Relaxed structures from a DFT study of interstitial H in amorphous In-Ga-Zn oxide (In:Ga:Zn = 1:3:6)

They can include metastable forms and reference structures, such as a clean host or a free molecule. Learned potentials proposed many of the starting structures, and made any amorphous part.

A periodic cell (Ga21HIn7O84Zn42, charge +1), relaxed in r2SCAN:
155
Lattice="12.5908 0 0 0 12.5908 0 0 0 12.5908" pbc="T T T"
O 7.567 7.339 0.189
O 2.642 7.59 0.197
Zn 1.488 0.423 0.309
Ga 1.309 6.386 0.318
O 2.125 4.632 0.52
O 11.148 4.238 0.64
O 10.778 9.187 0.736
Zn 0.3 3.44 0.787
Zn 10.874 7.213 1.098
Ga 11.757 10.723 1.135
O 7.68 0.278 1.242
Ga 9.467 0.75 1.153
Zn 8.963 10.129 1.313
Zn 4.654 10.968 1.442
O 10.233 11.71 1.354
O 8.286 4.082 1.5
O 3.963 2.219 1.602
Ga 6.484 3.325 1.56
O 5.303 9.074 1.566
O 0.115 6.585 1.687
O 5.739 5 1.797
In 7.574 6.121 1.793
O 2.834 10.343 1.808
Zn 3.071 3.808 2.038
In 3.328 8.375 1.999
O 1.776 0.362 2.328
Zn 10.032 3.749 2.422
O 9.511 6.716 2.351
O 9.823 1.795 2.634
O 1.055 3.439 2.654
O 0.049 10.493 2.745
Zn 6.748 0.502 2.925
O 5.025 12.146 2.924
Zn 3.672 1.017 3.023
Ga 1.758 11.17 3.027
O 6.541 2.408 3.132
Zn 0.133 5.217 3.101
O 8.1 10.077 3.06
Zn 0.667 1.649 3.232
O 3.338 6.74 3.202
Zn 6.466 8.989 3.213
Zn 4.929 5.684 3.424
O 6.719 7.015 3.57
O 11.012 4.665 3.771
O 3.737 4.021 3.865
Zn 12.312 8.979 3.865
Ga 10.123 6.275 3.998
Ga 10.16 1.145 4.299
O 1.569 8.566 4.332
O 11.962 1.244 4.458
O 11.073 7.714 4.627
Ga 8.385 11.002 4.611
O 7.417 0.005 4.717
Zn 2.083 3.828 4.746
Ga 2.293 6.959 4.726
O 5.367 9.555 4.69
O 2.504 11.248 4.707
In 5.403 2.953 4.752
O 1.065 5.54 4.868
In 4.65 11.49 4.892
O 10.032 11.931 4.921
O 4.19 1.205 4.96
O 5.781 5.018 5.238
O 8.892 5.544 5.171
Ga 7.193 6.215 5.177
O 9.344 2.144 5.647
Zn 1.728 9.865 5.847
O 12.251 10.071 5.772
O 1.586 2.542 5.978
Zn 12.297 2.153 6.118
O 7.982 9.959 6.059
Ga 7.857 1.125 6.18
Zn 9.712 4.058 6.21
Ga 11.339 11.618 6.216
O 3.248 6.736 6.254
Zn 6.176 8.961 6.316
O 6.517 2.363 6.442
In 11.214 8.417 6.585
Zn 4.543 5.299 6.695
Zn 0.187 5.517 6.688
O 7.047 7.18 6.71
O 11.573 3.848 6.833
O 5.06 11.796 6.903
O 12.223 0.376 7.058
In 4.103 1.181 7.118
O 3.963 3.445 7.4
O 12.575 7.261 7.495
O 2.264 9.275 7.615
O 8.108 0.18 7.738
Zn 2.057 3.282 7.669
Ga 8.786 9.986 7.689
O 10.452 10.85 7.731
O 9.543 8.249 7.751
O 4.903 8.892 7.796
Ga 3.49 7.675 7.862
O 2.642 12.474 7.909
O 9.115 5.112 7.951
Ga 8.366 6.824 7.97
Zn 3.664 10.71 8.025
Ga 0.955 0.306 8.346
Zn 6.455 2.865 8.331
O 1.067 4.821 8.368
O 4.466 6.098 8.462
Zn 12.139 3.491 8.682
In 6.34 12.167 8.715
Zn 0.868 8.388 8.811
O 5.278 1.395 8.869
O 0.999 2.08 8.982
O 7.497 10.162 8.965
Zn 4.196 4.181 9.283
O 8.135 2.68 9.393
Ga 11.076 11.486 9.418
Zn 8.843 0.914 9.504
Ga 9.229 4.15 9.505
O 2.434 7.319 9.526
Zn 5.819 9.222 9.486
O 0.342 11.585 9.527
O 7.646 7.131 9.619
O 4.887 10.991 9.61
O 10.702 0.653 9.718
O 6.036 4.362 9.667
Zn 5.869 6.403 9.761
Ga 1.752 5.617 9.882
O 10.961 3.758 10.147
O 2.746 4.135 10.532
O 0.14 8.964 10.48
O 10.229 10.317 10.524
O 7.566 12.428 10.624
Zn 1.93 2.314 10.722
Zn 8.377 10.528 10.683
O 5.215 8.045 10.897
Zn 6.951 3.396 11.027
Ga 0.945 10.52 10.984
Zn 3.836 11.784 10.976
Zn 3.27 8.361 11.095
O 2.709 10.215 11.071
Zn 11.36 1.716 11.173
O 8.542 4.698 11.156
O 0.58 5.913 11.271
Zn 8.536 6.707 11.287
Zn 11.006 8.713 11.284
Zn 11.364 5.233 11.469
O 2.926 0.852 11.569
O 10.436 6.917 11.719
O 0.46 2.004 12.098
H 2.54 4.446 12.226
O 9.755 1.741 12.256
Ga 6.952 12.111 12.338
O 7.553 10.282 12.444
Zn 4.546 1.491 12.544
O 6.205 2.535 12.499
Zn 9.38 3.594 12.512
Zn 6.242 8.652 12.481
O 0.345 11.436 12.491
O 5.129 12.11 12.523

A periodic cell (Ga21HIn7O84Zn42, charge +1), relaxed in HSE06:
155
Lattice="12.5908 0 0 0 12.5908 0 0 0 12.5908" pbc="T T T"
O 7.547 7.303 0.18
O 2.653 7.575 0.192
Zn 1.5 0.42 0.311
Ga 1.312 6.382 0.314
O 2.126 4.633 0.512
O 11.154 4.238 0.632
O 10.789 9.194 0.737
Zn 0.304 3.441 0.777
Zn 10.872 7.218 1.094
Ga 11.767 10.723 1.135
O 7.684 0.263 1.242
Ga 9.464 0.748 1.165
Zn 8.975 10.147 1.323
O 10.25 11.719 1.351
O 8.293 4.09 1.509
Zn 4.663 10.966 1.464
O 3.897 2.178 1.594
Ga 6.505 3.341 1.559
O 5.322 9.073 1.565
O 0.118 6.581 1.674
O 5.753 5.006 1.802
In 7.576 6.123 1.796
O 2.852 10.315 1.834
Zn 3.064 3.788 2.03
In 3.367 8.36 1.963
O 1.767 0.335 2.338
O 9.504 6.724 2.345
Zn 10.038 3.738 2.428
O 9.805 1.787 2.649
O 1.048 3.433 2.65
O 0.053 10.482 2.743
Zn 6.75 0.505 2.93
Zn 3.67 1.001 3.038
Ga 1.76 11.147 3.03
O 5.028 12.139 2.951
O 6.501 2.408 3.116
Zn 0.132 5.221 3.099
O 8.117 10.079 3.072
Zn 0.667 1.634 3.224
O 3.357 6.779 3.217
Zn 6.484 8.985 3.222
Zn 4.927 5.685 3.422
O 6.735 7.008 3.571
O 11.007 4.686 3.757
O 3.74 4.023 3.852
Zn 12.298 8.984 3.879
Ga 10.105 6.28 3.99
Ga 10.155 1.14 4.31
O 11.949 1.272 4.447
O 1.534 8.558 4.372
O 11.04 7.721 4.626
Ga 8.396 11.007 4.619
O 7.456 0.021 4.708
In 5.398 2.959 4.747
Zn 2.08 3.838 4.727
Ga 2.295 6.97 4.728
O 5.388 9.562 4.693
O 2.505 11.229 4.708
O 1.074 5.549 4.861
In 4.633 11.467 4.896
O 10.045 11.929 4.926
O 4.193 1.22 4.972
O 5.771 5.019 5.238
O 8.886 5.534 5.161
Ga 7.19 6.202 5.177
O 9.348 2.142 5.654
O 12.223 10.061 5.802
Zn 1.702 9.861 5.86
O 1.583 2.56 5.966
Zn 12.303 2.153 6.11
O 7.992 9.973 6.068
Ga 7.853 1.139 6.176
Zn 9.713 4.058 6.215
Ga 11.324 11.613 6.239
O 3.241 6.737 6.258
Zn 6.187 8.96 6.319
O 6.528 2.389 6.422
In 11.206 8.39 6.574
Zn 4.525 5.292 6.696
Zn 0.196 5.512 6.688
O 7.068 7.179 6.699
O 11.575 3.849 6.835
O 5.051 11.796 6.89
O 12.229 0.369 7.051
In 4.103 1.175 7.109
O 3.953 3.439 7.408
O 12.557 7.255 7.496
O 2.271 9.276 7.621
O 8.084 0.201 7.736
Zn 2.048 3.272 7.666
O 9.547 8.252 7.741
Ga 8.791 9.984 7.695
O 4.904 8.887 7.792
O 10.434 10.875 7.752
Ga 3.494 7.675 7.859
O 2.636 12.49 7.895
O 9.115 5.115 7.956
Ga 8.372 6.825 7.968
Zn 3.659 10.72 8.025
Ga 0.953 0.309 8.342
Zn 6.456 2.863 8.322
O 1.07 4.818 8.37
O 4.469 6.103 8.46
Zn 12.138 3.5 8.684
In 6.335 12.169 8.704
O 5.283 1.388 8.836
Zn 0.872 8.375 8.806
O 0.994 2.078 8.982
O 7.501 10.167 8.963
Zn 4.193 4.189 9.279
O 8.132 2.687 9.391
Ga 11.076 11.494 9.43
Zn 8.831 0.919 9.496
Ga 9.223 4.152 9.506
O 2.436 7.308 9.519
Zn 5.81 9.238 9.476
O 0.34 11.6 9.533
O 7.653 7.119 9.613
O 4.887 11.007 9.598
O 10.689 0.652 9.733
O 6.028 4.36 9.665
Zn 5.872 6.405 9.758
Ga 1.753 5.611 9.881
O 10.955 3.775 10.14
O 2.743 4.135 10.531
O 0.142 8.978 10.467
O 10.231 10.322 10.524
O 7.556 12.427 10.625
Zn 1.929 2.305 10.722
Zn 8.382 10.543 10.677
O 5.221 8.06 10.89
Zn 6.941 3.404 11.025
Ga 0.949 10.524 10.978
Zn 3.843 11.774 10.989
Zn 3.271 8.355 11.086
O 2.709 10.212 11.066
Zn 11.352 1.709 11.189
O 8.542 4.688 11.157
O 0.587 5.914 11.269
Zn 8.539 6.695 11.286
Zn 11.017 8.722 11.286
Zn 11.367 5.244 11.462
O 2.934 0.847 11.565
O 10.437 6.926 11.713
O 0.462 1.996 12.102
H 2.534 4.447 12.219
O 9.76 1.745 12.28
Ga 6.957 12.1 12.339
O 7.567 10.281 12.442
O 6.197 2.555 12.51
Zn 9.389 3.601 12.518
Zn 6.258 8.645 12.477
O 0.358 11.425 12.494
O 5.137 12.1 12.534
Zn 4.552 1.484 12.556

A periodic cell (Ga21HIn7O84Zn42, charge +1), relaxed in r2SCAN:
155
Lattice="12.5908 0 0 0 12.5908 0 0 0 12.5908" pbc="T T T"
O 7.423 7.209 0.013
O 2.73 7.572 0.123
Zn 1.438 0.409 0.252
Zn 9.464 3.767 0.321
Ga 1.272 6.53 0.369
O 11.272 4.428 0.606
O 10.678 9.288 0.68
Zn 0.339 3.47 0.92
Zn 10.741 7.318 0.981
Ga 11.75 10.744 1.12
O 7.672 0.282 1.231
Ga 9.452 0.822 1.2
O 1.681 4.975 1.274
Zn 8.971 10.261 1.322
Zn 4.7 10.967 1.426
Ga 6.106 3.287 1.546
O 5.444 9.086 1.516
O 10.302 11.826 1.461
O 4.21 2.36 1.644
O 8.051 4.056 1.629
In 7.41 6.092 1.676
O 0.038 7.086 1.719
O 5.517 5.025 1.755
O 2.936 10.226 1.794
In 3.535 8.282 1.877
Zn 3.044 3.846 2.028
H 11.034 4.576 2.225
O 9.375 6.719 2.17
O 1.871 0.221 2.256
O 0.102 10.324 2.656
O 9.55 1.753 2.8
O 1.174 3.092 2.802
Zn 6.763 0.524 2.924
Zn 0.48 5.333 2.917
O 5.039 12.187 2.889
Zn 3.652 1.019 2.958
Ga 1.797 11.009 2.971
O 8.14 10.126 3.071
Zn 0.668 1.34 3.229
O 6.609 2.511 3.232
O 11.214 4.72 3.203
Zn 12.493 8.442 3.231
Zn 6.556 8.976 3.189
O 3.386 6.842 3.28
Zn 8.486 3.293 3.419
Zn 4.874 5.665 3.481
O 6.737 6.985 3.51
Ga 10.121 6.14 3.703
O 3.712 4.02 3.909
Ga 10.182 1.059 4.339
O 11.069 7.537 4.401
O 11.967 1.156 4.505
O 1.376 8.458 4.474
O 5.461 9.574 4.65
Ga 8.369 11.013 4.65
O 7.371 0.008 4.722
Zn 1.987 3.656 4.66
O 8.865 5.099 4.725
O 2.523 11.155 4.653
In 5.29 2.953 4.833
O 1.105 5.479 4.798
Ga 2.301 6.949 4.778
O 4.145 1.178 4.928
In 4.65 11.472 4.858
Ga 7.286 6.107 5.047
O 9.99 11.935 5.05
O 5.81 5.017 5.218
O 9.214 2.244 5.477
Zn 1.628 9.867 5.834
O 12.252 10.159 5.958
Zn 12.403 2.129 6.114
O 1.684 2.508 6.104
O 8.005 9.967 6.094
Ga 7.797 1.154 6.156
Zn 9.719 4.008 6.317
O 3.253 6.692 6.288
In 11.311 8.356 6.279
Zn 6.267 8.909 6.257
O 6.509 2.422 6.448
Ga 11.31 11.652 6.358
O 7.306 7.133 6.53
Zn 0.256 5.508 6.644
Zn 4.592 5.307 6.702
O 11.615 3.834 6.757
O 5.031 11.82 6.871
O 12.178 0.457 7.15
In 4.029 1.185 7.113
O 4.033 3.472 7.397
O 0.023 7.269 7.358
O 9.704 8.255 7.632
O 2.321 9.272 7.583
O 8.085 0.271 7.723
O 4.99 8.856 7.712
Ga 8.87 9.95 7.701
Zn 2.13 3.372 7.75
Ga 3.538 7.684 7.85
O 9.193 5.094 7.932
Ga 8.51 6.846 7.91
O 10.366 11.022 7.861
O 2.608 12.467 7.908
Zn 3.655 10.718 7.979
Ga 0.955 0.37 8.394
Zn 6.431 2.868 8.373
O 1.059 4.876 8.38
O 4.564 6.133 8.454
Zn 12.176 3.505 8.641
Zn 0.867 8.371 8.716
In 6.336 12.177 8.667
O 5.252 1.388 8.844
O 1.028 2.131 9.025
O 7.549 10.164 8.952
Zn 4.27 4.249 9.313
O 8.153 2.729 9.376
Zn 5.853 9.246 9.405
Zn 8.84 0.956 9.473
O 7.745 7.131 9.529
O 2.457 7.33 9.484
Ga 11.07 11.61 9.506
Ga 9.274 4.162 9.561
O 4.886 10.995 9.558
O 0.334 11.664 9.573
O 6.102 4.396 9.729
O 10.684 0.768 9.825
Zn 5.953 6.435 9.773
Ga 1.789 5.637 9.921
O 11.025 3.798 10.122
O 0.147 8.976 10.39
O 2.775 4.146 10.458
O 10.25 10.429 10.611
O 7.554 12.469 10.592
Zn 8.39 10.584 10.664
Zn 1.922 2.416 10.788
O 5.253 8.093 10.826
Ga 0.951 10.515 10.941
Zn 3.838 11.796 10.938
Zn 3.299 8.381 11.022
O 2.717 10.231 11.044
Zn 7.053 3.431 11.091
Zn 11.327 1.897 11.246
Zn 8.581 6.677 11.22
Zn 11.012 8.774 11.203
O 8.648 4.665 11.258
O 0.642 5.964 11.319
Zn 11.425 5.281 11.431
O 2.91 0.875 11.567
O 10.459 6.981 11.612
O 0.474 2.068 12.173
Ga 6.939 12.164 12.305
O 9.788 1.921 12.412
Zn 6.312 8.717 12.38
O 7.573 10.336 12.43
Zn 4.508 1.509 12.474
O 6.173 2.509 12.453
O 0.34 11.416 12.461
O 5.116 12.122 12.495

A periodic cell (Ga21HIn7O84Zn42, charge +1), relaxed in HSE06:
155
Lattice="12.5908 0 0 0 12.5908 0 0 0 12.5908" pbc="T T T"
O 7.41 7.182 0.018
O 2.729 7.572 0.133
Zn 1.437 0.411 0.251
Zn 9.467 3.769 0.323
Ga 1.274 6.527 0.372
O 11.273 4.44 0.602
O 10.69 9.291 0.68
Zn 0.336 3.477 0.913
Zn 10.741 7.321 0.977
Ga 11.755 10.745 1.117
O 7.672 0.271 1.229
Ga 9.447 0.814 1.21
O 1.68 4.977 1.276
Zn 8.979 10.264 1.328
Zn 4.707 10.965 1.448
O 10.308 11.825 1.448
Ga 6.101 3.294 1.548
O 5.444 9.082 1.521
O 8.051 4.063 1.633
O 4.21 2.358 1.652
In 7.414 6.088 1.684
O 0.043 7.092 1.715
O 5.527 5.029 1.762
O 2.946 10.216 1.814
In 3.543 8.282 1.868
Zn 3.04 3.842 2.038
H 11.043 4.602 2.207
O 9.373 6.723 2.168
O 1.869 0.22 2.266
O 0.107 10.329 2.65
O 9.531 1.729 2.815
O 1.177 3.093 2.798
Zn 6.768 0.525 2.931
Zn 0.479 5.342 2.916
O 5.041 12.185 2.912
Zn 3.657 1.018 2.969
Ga 1.799 11.009 2.969
O 8.152 10.121 3.081
Zn 0.667 1.347 3.233
O 6.601 2.515 3.229
O 11.213 4.738 3.184
Zn 12.49 8.447 3.233
Zn 6.563 8.972 3.196
O 3.406 6.87 3.288
Zn 8.484 3.285 3.406
Zn 4.878 5.669 3.483
O 6.755 6.976 3.512
Ga 10.116 6.145 3.698
O 3.721 4.022 3.913
Ga 10.175 1.052 4.353
O 11.054 7.54 4.405
O 11.952 1.176 4.492
O 1.373 8.453 4.472
O 7.406 0.014 4.719
Zn 1.988 3.669 4.654
O 8.871 5.105 4.723
O 5.475 9.584 4.654
Ga 8.378 11.009 4.655
O 2.523 11.145 4.651
In 5.295 2.957 4.828
O 1.114 5.492 4.792
Ga 2.309 6.956 4.772
O 4.151 1.194 4.94
In 4.634 11.456 4.86
O 10.003 11.924 5.05
Ga 7.287 6.099 5.05
O 5.809 5.018 5.222
O 9.222 2.234 5.495
Zn 1.61 9.859 5.83
O 12.233 10.14 5.977
Zn 12.399 2.124 6.109
O 1.67 2.524 6.093
O 8.014 9.972 6.1
Ga 7.795 1.159 6.156
Zn 9.723 4.007 6.318
O 3.251 6.698 6.285
In 11.298 8.343 6.277
Zn 6.273 8.909 6.261
O 6.518 2.436 6.433
Ga 11.304 11.639 6.367
O 7.322 7.129 6.524
Zn 0.259 5.506 6.645
Zn 4.573 5.298 6.7
O 11.614 3.835 6.761
O 5.022 11.818 6.858
O 12.183 0.443 7.139
In 4.037 1.18 7.104
O 4.021 3.462 7.402
O 0.002 7.266 7.356
O 9.699 8.254 7.622
O 2.327 9.272 7.577
O 8.064 0.278 7.725
Zn 2.118 3.359 7.748
O 4.992 8.847 7.711
Ga 8.87 9.947 7.706
Ga 3.541 7.683 7.845
O 9.192 5.093 7.937
Ga 8.513 6.842 7.91
O 10.355 11.029 7.867
O 2.605 12.486 7.895
Zn 3.644 10.73 7.978
Ga 0.953 0.372 8.387
Zn 6.438 2.865 8.364
O 1.061 4.876 8.38
O 4.56 6.133 8.45
Zn 12.175 3.517 8.643
Zn 0.871 8.363 8.706
In 6.329 12.177 8.661
O 5.26 1.381 8.814
O 1.02 2.127 9.023
O 7.549 10.163 8.951
Zn 4.266 4.251 9.304
O 8.154 2.732 9.377
Zn 5.838 9.262 9.4
Zn 8.827 0.955 9.473
O 7.75 7.113 9.527
O 2.458 7.323 9.478
O 4.881 11.011 9.548
Ga 11.07 11.611 9.508
Ga 9.27 4.161 9.562
O 0.331 11.674 9.573
O 6.095 4.391 9.72
O 10.669 0.758 9.837
Zn 5.95 6.436 9.763
Ga 1.789 5.634 9.919
O 11.02 3.808 10.118
O 2.77 4.144 10.448
O 0.148 8.99 10.375
O 10.247 10.424 10.598
O 7.543 12.462 10.596
Zn 8.39 10.59 10.66
Zn 1.922 2.409 10.784
O 5.255 8.104 10.823
Ga 0.952 10.52 10.933
Zn 3.296 8.374 11.023
O 2.713 10.229 11.038
Zn 3.842 11.786 10.954
Zn 7.043 3.443 11.087
Zn 8.577 6.667 11.226
Zn 11.021 8.778 11.198
Zn 11.319 1.893 11.251
O 8.649 4.658 11.256
O 0.652 5.965 11.322
Zn 11.428 5.292 11.427
O 2.918 0.877 11.575
O 10.455 6.988 11.608
O 0.475 2.068 12.174
Ga 6.941 12.146 12.308
O 9.803 1.921 12.44
Zn 6.318 8.7 12.389
O 7.578 10.328 12.428
Zn 4.516 1.504 12.489
O 6.167 2.527 12.459
O 0.347 11.41 12.459
O 5.122 12.114 12.507

A periodic cell (Ga21HIn7O84Zn42, charge +1), relaxed in r2SCAN:
155
Lattice="12.5908 0 0 0 12.5908 0 0 0 12.5908" pbc="T T T"
O 7.55 7.292 0.121
O 2.699 7.521 0.142
Zn 1.487 0.394 0.302
Ga 1.243 6.481 0.426
O 11.136 4.213 0.629
O 10.684 9.258 0.622
Zn 0.294 3.409 0.984
Zn 10.727 7.304 1.011
Ga 9.456 0.771 1.142
Ga 11.753 10.722 1.087
O 7.672 0.287 1.219
O 1.58 4.925 1.343
Zn 8.967 10.167 1.306
O 10.255 11.756 1.342
Zn 4.607 10.939 1.441
O 8.262 4.053 1.515
O 5.384 9.077 1.518
O 3.884 2.243 1.599
Ga 6.453 3.327 1.565
O 5.708 5.002 1.793
In 7.525 6.114 1.758
O 12.587 7.042 1.751
O 2.849 10.197 1.792
In 3.48 8.267 1.897
Zn 2.936 3.783 2.059
O 1.785 0.181 2.297
O 9.462 6.667 2.272
Zn 10.054 3.773 2.401
O 9.953 1.8 2.589
O 0.05 10.323 2.655
Zn 6.668 0.492 2.867
O 0.999 3.082 2.902
O 4.963 12.137 2.902
Zn 3.596 0.991 2.995
Zn 0.287 5.213 2.986
O 8.093 10.107 3.03
Ga 1.748 10.986 3.005
O 6.488 2.396 3.128
Zn 12.507 8.443 3.218
Zn 6.492 8.983 3.204
Zn 0.641 1.297 3.332
O 3.393 6.808 3.274
Zn 4.894 5.641 3.438
O 6.739 7.023 3.546
O 11.126 4.713 3.647
O 3.678 4.022 3.893
Ga 10.149 6.254 3.901
Ga 10.193 1.12 4.259
O 11.068 7.746 4.396
O 1.415 8.494 4.447
O 7.351 0.004 4.642
O 11.968 0.984 4.636
Ga 8.35 11.005 4.598
In 5.311 2.963 4.733
Zn 1.971 3.679 4.7
O 5.397 9.58 4.666
O 2.485 11.176 4.68
O 1.089 5.496 4.828
Ga 2.288 6.946 4.757
O 4.141 1.185 4.945
In 4.618 11.487 4.89
O 9.954 11.954 4.935
O 8.935 5.525 5.104
Ga 7.225 6.202 5.136
O 5.79 5.029 5.21
O 9.339 2.201 5.515
Ga 7.804 1.248 5.95
Zn 1.624 9.87 5.861
O 1.622 2.503 6.112
O 7.962 9.974 6.053
O 12.258 10.227 6.06
Zn 12.331 2.146 6.161
Zn 9.748 4.082 6.19
Ga 11.316 11.761 6.232
O 3.235 6.723 6.279
In 11.335 8.405 6.306
Zn 6.188 8.953 6.29
O 6.505 2.433 6.392
Zn 4.542 5.303 6.668
Zn 0.235 5.498 6.664
O 7.131 7.188 6.663
O 11.59 3.848 6.816
O 5.044 11.83 6.901
In 4.053 1.208 7.116
O 12.124 0.48 7.23
O 3.977 3.463 7.394
O 0.005 7.268 7.378
O 8.05 0.329 7.559
O 9.687 8.255 7.614
O 2.283 9.28 7.617
H 8.907 12.447 7.64
Ga 8.832 9.903 7.655
O 10.166 11.222 7.734
Zn 2.074 3.345 7.765
O 4.92 8.906 7.764
O 9.135 5.093 7.935
Ga 8.473 6.842 7.899
Ga 3.493 7.693 7.856
O 2.623 12.499 7.949
Zn 3.654 10.73 8.014
Zn 6.516 2.857 8.314
Ga 0.95 0.364 8.41
O 1.03 4.864 8.422
O 4.517 6.142 8.431
Zn 12.137 3.513 8.687
Zn 0.848 8.356 8.745
In 6.364 12.198 8.7
O 5.324 1.407 8.82
O 7.514 10.22 8.903
O 0.989 2.119 9.086
Zn 4.249 4.251 9.256
Zn 5.822 9.272 9.442
Ga 11.017 11.608 9.399
O 8.148 2.647 9.451
Ga 9.22 4.138 9.501
O 7.734 7.202 9.537
O 2.428 7.308 9.513
O 0.285 11.603 9.517
O 6.107 4.413 9.582
O 4.902 11.029 9.6
Zn 5.949 6.474 9.662
O 10.659 0.729 9.876
Ga 1.775 5.613 9.961
O 10.957 3.771 10.165
Zn 8.868 1.14 10.388
O 0.154 8.933 10.437
O 10.209 10.309 10.399
O 2.805 4.141 10.47
Zn 8.37 10.506 10.654
O 7.512 12.408 10.662
Zn 1.971 2.41 10.812
O 5.237 8.073 10.838
Ga 0.925 10.511 10.923
Zn 6.872 3.504 11.042
Zn 3.265 8.358 11.045
O 2.696 10.217 11.024
Zn 3.812 11.794 10.956
O 8.519 4.722 11.14
Zn 11.476 1.828 11.21
Zn 8.556 6.725 11.223
Zn 11.001 8.732 11.189
O 0.623 5.877 11.377
Zn 11.403 5.231 11.49
O 2.917 0.855 11.566
O 10.451 6.926 11.646
O 9.68 1.767 12.2
O 0.504 2.053 12.207
Zn 6.267 8.64 12.416
O 7.562 10.267 12.417
O 0.332 11.429 12.438
Ga 6.894 12.048 12.372
Zn 4.511 1.513 12.55
O 6.172 2.561 12.489
Zn 9.359 3.666 12.519
O 5.084 12.107 12.541

A periodic cell (Ga21HIn7O84Zn42, charge +1), relaxed in HSE06:
155
Lattice="12.5908 0 0 0 12.5908 0 0 0 12.5908" pbc="T T T"
O 7.524 7.253 0.115
O 2.697 7.524 0.151
Zn 1.493 0.396 0.302
Ga 1.244 6.483 0.429
O 11.139 4.206 0.62
O 10.693 9.266 0.622
Zn 0.306 3.419 0.965
Zn 10.729 7.312 1.01
Ga 9.451 0.768 1.146
Ga 11.76 10.723 1.085
O 7.674 0.269 1.219
O 1.585 4.93 1.337
Zn 8.976 10.182 1.312
O 10.268 11.763 1.33
O 8.269 4.061 1.524
O 5.388 9.071 1.524
Zn 4.617 10.936 1.464
O 3.836 2.222 1.591
Ga 6.469 3.342 1.566
O 12.589 7.046 1.748
O 5.722 5.008 1.802
In 7.53 6.115 1.766
O 2.864 10.185 1.818
In 3.494 8.264 1.887
Zn 2.94 3.786 2.064
O 1.779 0.173 2.305
O 9.455 6.684 2.271
Zn 10.066 3.759 2.402
O 9.934 1.789 2.597
O 0.056 10.319 2.647
Zn 6.673 0.495 2.874
O 0.998 3.095 2.895
O 4.969 12.133 2.927
Zn 3.603 0.985 3.003
Zn 0.289 5.214 2.989
O 8.11 10.103 3.041
Ga 1.748 10.984 3.004
O 6.458 2.396 3.115
Zn 12.501 8.443 3.226
Zn 6.504 8.98 3.213
Zn 0.64 1.31 3.319
O 3.411 6.834 3.282
Zn 4.9 5.647 3.442
O 11.12 4.733 3.632
O 6.755 7.017 3.55
O 3.69 4.023 3.892
Ga 10.14 6.261 3.894
Ga 10.191 1.113 4.266
O 11.055 7.747 4.405
O 1.402 8.483 4.457
O 7.405 0.022 4.629
O 11.963 1.014 4.615
Ga 8.367 11.007 4.602
In 5.316 2.966 4.731
Zn 1.976 3.687 4.692
O 5.411 9.588 4.67
O 2.482 11.161 4.68
O 1.1 5.503 4.826
Ga 2.295 6.949 4.754
In 4.595 11.467 4.892
O 9.977 11.944 4.936
O 4.149 1.198 4.956
O 8.936 5.522 5.096
Ga 7.228 6.193 5.138
O 5.79 5.029 5.213
O 9.347 2.195 5.522
Zn 1.601 9.861 5.861
Ga 7.811 1.255 5.953
O 1.614 2.52 6.104
O 7.971 9.987 6.059
O 12.236 10.207 6.087
Zn 12.331 2.144 6.152
Zn 9.747 4.082 6.192
O 3.233 6.725 6.279
In 11.321 8.389 6.308
Zn 6.196 8.955 6.293
Ga 11.303 11.743 6.254
O 6.523 2.451 6.375
Zn 4.529 5.297 6.668
Zn 0.238 5.497 6.666
O 7.147 7.188 6.654
O 11.588 3.848 6.818
O 5.033 11.825 6.886
In 4.055 1.199 7.106
O 12.13 0.469 7.214
O 3.969 3.453 7.4
O 12.571 7.262 7.382
O 8.039 0.321 7.554
O 9.678 8.26 7.607
O 2.289 9.277 7.614
H 8.892 12.441 7.638
Ga 8.83 9.907 7.661
O 10.154 11.231 7.748
Zn 2.066 3.335 7.764
O 4.92 8.9 7.761
O 9.131 5.095 7.941
Ga 8.472 6.842 7.902
Ga 3.496 7.692 7.852
O 2.617 12.514 7.932
Zn 3.644 10.738 8.012
Zn 6.516 2.856 8.307
Ga 0.945 0.365 8.401
O 1.032 4.862 8.424
O 4.518 6.144 8.428
Zn 12.135 3.521 8.687
Zn 0.852 8.347 8.737
In 6.359 12.194 8.689
O 5.333 1.395 8.784
O 7.51 10.224 8.902
O 0.982 2.114 9.081
Zn 4.244 4.259 9.249
Zn 5.804 9.287 9.437
Ga 11.016 11.609 9.408
O 8.146 2.65 9.45
Ga 9.214 4.138 9.502
O 7.736 7.187 9.536
O 2.429 7.298 9.509
O 0.282 11.614 9.517
O 6.097 4.408 9.582
O 4.896 11.045 9.588
Zn 5.944 6.475 9.665
O 10.654 0.721 9.89
Ga 1.772 5.609 9.961
O 10.95 3.781 10.16
Zn 8.862 1.143 10.389
O 0.153 8.948 10.423
O 10.205 10.306 10.392
O 2.798 4.138 10.461
Zn 8.371 10.517 10.648
O 7.506 12.407 10.665
Zn 1.97 2.398 10.804
O 5.236 8.087 10.837
Ga 0.927 10.516 10.916
Zn 6.866 3.514 11.042
Zn 3.259 8.351 11.045
O 2.693 10.216 11.018
Zn 3.818 11.783 10.971
O 8.521 4.711 11.141
Zn 11.464 1.83 11.221
Zn 8.555 6.712 11.226
Zn 11.01 8.737 11.188
O 0.629 5.881 11.38
Zn 11.405 5.241 11.484
O 2.926 0.854 11.565
O 10.449 6.932 11.646
O 9.672 1.765 12.21
O 0.504 2.048 12.203
Zn 6.274 8.63 12.423
O 7.569 10.263 12.415
O 0.342 11.422 12.438
Ga 6.896 12.037 12.372
O 6.169 2.579 12.499
Zn 9.36 3.667 12.524
Zn 4.516 1.511 12.563
O 5.092 12.098 12.553
